Relaxed structures: P42/mnm RuO2(100) on P63/mmc Pt2B(0001)

6 cells of RuO2(100) on 11 of Pt2B(0001), with [01-2] along [5-4-10]; the film is strained by +1.6% and −4.0% in the plane and +1.5% along its normal. The learned potential PET-MAD placed the film on the substrate, for up to three pairs of terminations. DFT then relaxed up to 6 Å on each side of the interface, with the rest of the substrate held and the rest of the film rigid, and the same atoms of each slab alone.

The interface (33 B, 72 O, 66 Pt and 36 Ru atoms), relaxed in r2SCAN+rVV10:
207
Lattice="-1.4616 7.5949 0 -10.2315 -2.5316 0 0 0 43.2" pbc="T T F"
Pt -10.229 -0.848 7.591
Pt -7.306 -0.848 7.591
Pt -4.383 -0.848 7.591
Pt -8.768 1.683 7.591
Pt -5.844 1.683 7.591
Pt -2.921 1.683 7.591
Pt -10.229 4.215 7.591
Pt -7.306 4.215 7.591
Pt -4.383 4.215 7.591
Pt -1.46 4.215 7.591
Pt -2.921 6.747 7.591
B -8.765 -1.689 8.934
B -10.226 0.843 8.934
B -7.303 0.843 8.934
B -4.38 0.843 8.934
B -1.457 0.843 8.934
B -8.765 3.375 8.934
B -5.842 3.375 8.934
B -2.918 3.375 8.934
B -7.303 5.906 8.934
B -4.38 5.906 8.934
B -1.457 5.906 8.934
Pt -10.228 -0.841 10.386
Pt -7.305 -0.841 10.386
Pt -4.381 -0.841 10.386
Pt -8.766 1.691 10.386
Pt -5.843 1.691 10.386
Pt -2.92 1.691 10.386
Pt -10.228 4.222 10.386
Pt -7.305 4.222 10.386
Pt -4.381 4.222 10.386
Pt -1.458 4.222 10.386
Pt -2.92 6.754 10.386
Pt -8.77 -1.688 12.761
Pt -10.231 0.844 12.761
Pt -7.308 0.844 12.761
Pt -4.385 0.844 12.761
Pt -1.462 0.844 12.761
Pt -8.77 3.376 12.761
Pt -5.846 3.376 12.761
Pt -2.923 3.376 12.761
Pt -7.308 5.907 12.761
Pt -4.385 5.907 12.761
Pt -1.462 5.907 12.761
B -10.231 -0.844 14.147
B -7.308 -0.844 14.147
B -4.385 -0.844 14.147
B -8.77 1.688 14.147
B -5.846 1.688 14.147
B -2.923 1.688 14.147
B -10.231 4.219 14.147
B -7.308 4.219 14.147
B -4.385 4.219 14.147
B -1.462 4.219 14.147
B -2.923 6.751 14.147
Pt -8.77 -1.688 15.533
Pt -10.231 0.844 15.533
Pt -7.308 0.844 15.533
Pt -4.385 0.844 15.533
Pt -1.462 0.844 15.533
Pt -8.77 3.376 15.533
Pt -5.846 3.376 15.533
Pt -2.923 3.376 15.533
Pt -7.308 5.907 15.533
Pt -4.385 5.907 15.533
Pt -1.462 5.907 15.533
Pt -10.234 -0.92 17.858
Pt -7.347 -0.82 17.945
Pt -4.368 -0.802 17.881
Pt -8.783 1.676 17.872
Pt -2.892 1.661 17.943
Pt -5.811 1.755 17.939
Pt -10.237 4.169 17.864
Pt -4.321 4.244 17.899
Pt -1.446 4.129 17.969
Pt -7.314 4.32 17.961
Pt -2.922 6.742 17.969
B -8.817 -1.8 19.242
B -10.134 0.696 19.217
B -7.262 0.885 19.222
B -8.752 3.361 19.237
B -5.85 3.49 19.205
B -1.424 5.804 19.23
B -4.385 0.88 19.28
B -4.449 5.947 19.284
B -7.315 6.036 19.315
B -1.542 0.767 19.354
B -2.929 3.433 19.354
Pt -7.517 -0.805 20.637
Pt -8.647 1.671 20.631
Pt -5.845 1.856 20.639
Pt -10.357 -1.139 20.68
Pt -4.492 -0.725 20.685
Pt -3.008 1.887 20.707
Pt -10.27 4.043 20.659
Pt -1.159 3.997 20.688
Pt -4.566 4.344 20.693
Pt -7.447 4.366 20.66
Pt -2.856 6.489 20.654
O -8.252 -0.784 22.517
O -3.337 0.595 22.494
O -10.728 1.342 22.594
O -5.728 2.24 22.614
O -7.529 4.551 22.635
O -2.607 6.069 22.581
Ru -1.572 0.241 23.327
Ru -8.777 1.008 23.274
Ru -3.874 2.344 23.326
Ru -10.988 3.173 23.274
Ru -5.726 4.135 23.276
Ru -6.527 -1.232 23.387
O -9.222 2.765 24.048
O -11.449 4.928 24.047
O -7.062 0.569 24.113
O -2.034 2.008 24.055
O -4.011 4.102 24.13
O -6.194 6.016 24.062
O -9.654 0.006 24.679
O -8.902 5.458 24.746
O -4.524 1.224 24.765
O -6.682 3.328 24.784
O -1.54 4.726 24.766
O -3.719 6.826 24.781
Ru -9.177 -1.717 25.529
Ru -1.135 2.949 25.517
Ru -8.43 3.727 25.548
Ru -4.011 -0.487 25.551
Ru -6.258 1.595 25.565
Ru -3.247 5.086 25.601
O -5.747 -0.131 26.41
O -0.665 1.204 26.388
O -7.96 2.007 26.429
O -2.821 3.332 26.445
O -10.148 4.139 26.408
O -4.995 5.41 26.452
O -8.312 -0.715 26.957
O -3.201 0.559 26.967
O -10.494 1.391 26.951
O -5.389 2.642 26.965
O -7.578 4.752 26.961
O -2.444 6.066 26.999
Ru -6.606 -1.124 27.828
Ru -1.487 0.171 27.837
Ru -8.804 0.988 27.835
Ru -3.683 2.267 27.829
Ru -10.978 3.109 27.84
Ru -5.874 4.366 27.829
O -7.096 0.592 28.716
O -1.98 1.858 28.716
O -9.289 2.702 28.716
O -4.173 3.968 28.716
O -11.481 4.812 28.716
O -6.365 6.077 28.716
O -9.657 -0.039 29.203
O -4.541 1.227 29.203
O -6.734 3.336 29.203
O -1.618 4.602 29.203
O -8.926 5.446 29.203
O -3.81 6.712 29.203
Ru -9.15 -1.743 30.095
Ru -4.034 -0.477 30.095
Ru -6.226 1.633 30.095
Ru -1.111 2.898 30.095
Ru -8.419 3.742 30.095
Ru -3.303 5.008 30.095
O -5.729 -0.068 30.971
O -0.614 1.197 30.971
O -7.922 2.041 30.971
O -2.806 3.307 30.971
O -10.114 4.151 30.971
O -4.999 5.417 30.971
O -8.29 -0.698 31.49
O -3.174 0.567 31.49
O -10.482 1.411 31.49
O -5.366 2.677 31.49
O -7.559 4.787 31.49
O -2.443 6.053 31.49
Ru -6.587 -1.101 32.369
Ru -1.472 0.165 32.369
Ru -8.78 1.009 32.369
Ru -3.664 2.275 32.369
Ru -10.972 3.119 32.369
Ru -5.857 4.384 32.369
O -7.079 0.607 33.249
O -1.963 1.873 33.249
O -9.271 2.717 33.249
O -4.155 3.983 33.249
O -11.464 4.827 33.249
O -6.348 6.092 33.249
O -9.619 -0.006 33.797
O -4.504 1.26 33.797
O -6.696 3.37 33.797
O -1.58 4.636 33.797
O -8.888 5.48 33.797
O -3.773 6.745 33.797
Ru -9.198 -1.791 34.639
Ru -4.083 -0.525 34.639
Ru -6.275 1.585 34.639
Ru -1.159 2.851 34.639
Ru -8.468 3.695 34.639
Ru -3.352 4.96 34.639
O -5.578 0.112 35.595
O -0.463 1.378 35.595
O -7.771 2.222 35.595
O -2.655 3.488 35.595
O -9.963 4.332 35.595
O -4.848 5.597 35.595

The strained slab of P42/mnm RuO2(100) alone (72 O and 36 Ru atoms), relaxed in r2SCAN+rVV10:
108
Lattice="-1.4616 7.5949 0 -10.2315 -2.5316 0 0 0 26.88" pbc="T T F"
O -8.14 -0.516 6.802
O -3.024 0.75 6.802
O -10.332 1.594 6.802
O -5.217 2.86 6.802
O -7.409 4.969 6.802
O -2.293 6.235 6.802
Ru -6.659 -1.163 7.772
Ru -1.543 0.103 7.772
Ru -8.852 0.947 7.772
Ru -3.736 2.212 7.772
Ru -11.044 3.056 7.772
Ru -5.928 4.322 7.772
O -7.082 0.638 8.603
O -1.966 1.903 8.603
O -9.275 2.747 8.603
O -4.159 4.013 8.603
O -11.467 4.857 8.603
O -6.351 6.123 8.603
O -9.654 -0.026 9.162
O -4.539 1.239 9.162
O -6.731 3.349 9.162
O -1.615 4.615 9.162
O -8.924 5.459 9.162
O -3.808 6.725 9.162
Ru -9.166 -1.739 10.037
Ru -4.05 -0.473 10.037
Ru -6.243 1.637 10.037
Ru -1.127 2.903 10.037
Ru -8.435 3.747 10.037
Ru -3.32 5.012 10.037
O -5.76 -0.08 10.911
O -0.644 1.186 10.911
O -7.952 2.03 10.911
O -2.836 3.296 10.911
O -10.144 4.139 10.911
O -5.029 5.405 10.911
O -8.321 -0.713 11.433
O -3.205 0.553 11.433
O -10.514 1.397 11.433
O -5.398 2.663 11.433
O -7.59 4.772 11.433
O -2.475 6.038 11.433
Ru -6.624 -1.121 12.314
Ru -1.509 0.144 12.314
Ru -8.817 0.988 12.314
Ru -3.701 2.254 12.314
Ru -11.009 3.098 12.314
Ru -5.894 4.364 12.314
O -7.115 0.583 13.194
O -2 1.849 13.194
O -9.308 2.693 13.194
O -4.192 3.958 13.194
O -11.5 4.802 13.194
O -6.384 6.068 13.194
O -9.676 -0.049 13.681
O -4.56 1.217 13.681
O -6.753 3.327 13.681
O -1.637 4.593 13.681
O -8.945 5.436 13.681
O -3.83 6.702 13.681
Ru -9.169 -1.752 14.573
Ru -4.053 -0.486 14.573
Ru -6.246 1.623 14.573
Ru -1.13 2.889 14.573
Ru -8.438 3.733 14.573
Ru -3.322 4.999 14.573
O -5.749 -0.078 15.449
O -0.633 1.188 15.449
O -7.941 2.032 15.449
O -2.825 3.298 15.449
O -10.133 4.142 15.449
O -5.018 5.407 15.449
O -8.309 -0.708 15.968
O -3.193 0.558 15.968
O -10.501 1.402 15.968
O -5.385 2.668 15.968
O -7.578 4.777 15.968
O -2.462 6.043 15.968
Ru -6.607 -1.11 16.847
Ru -1.491 0.156 16.847
Ru -8.799 1 16.847
Ru -3.683 2.265 16.847
Ru -10.991 3.109 16.847
Ru -5.876 4.375 16.847
O -7.098 0.598 17.727
O -1.982 1.864 17.727
O -9.29 2.708 17.727
O -4.175 3.973 17.727
O -11.483 4.817 17.727
O -6.367 6.083 17.727
O -9.638 -0.015 18.275
O -4.523 1.251 18.275
O -6.715 3.36 18.275
O -1.599 4.626 18.275
O -8.908 5.47 18.275
O -3.792 6.736 18.275
Ru -9.218 -1.8 19.117
Ru -4.102 -0.534 19.117
Ru -6.294 1.576 19.117
Ru -1.179 2.841 19.117
Ru -8.487 3.685 19.117
Ru -3.371 4.951 19.117
O -5.597 0.103 20.073
O -0.482 1.369 20.073
O -7.79 2.213 20.073
O -2.674 3.478 20.073
O -9.982 4.322 20.073
O -4.867 5.588 20.073
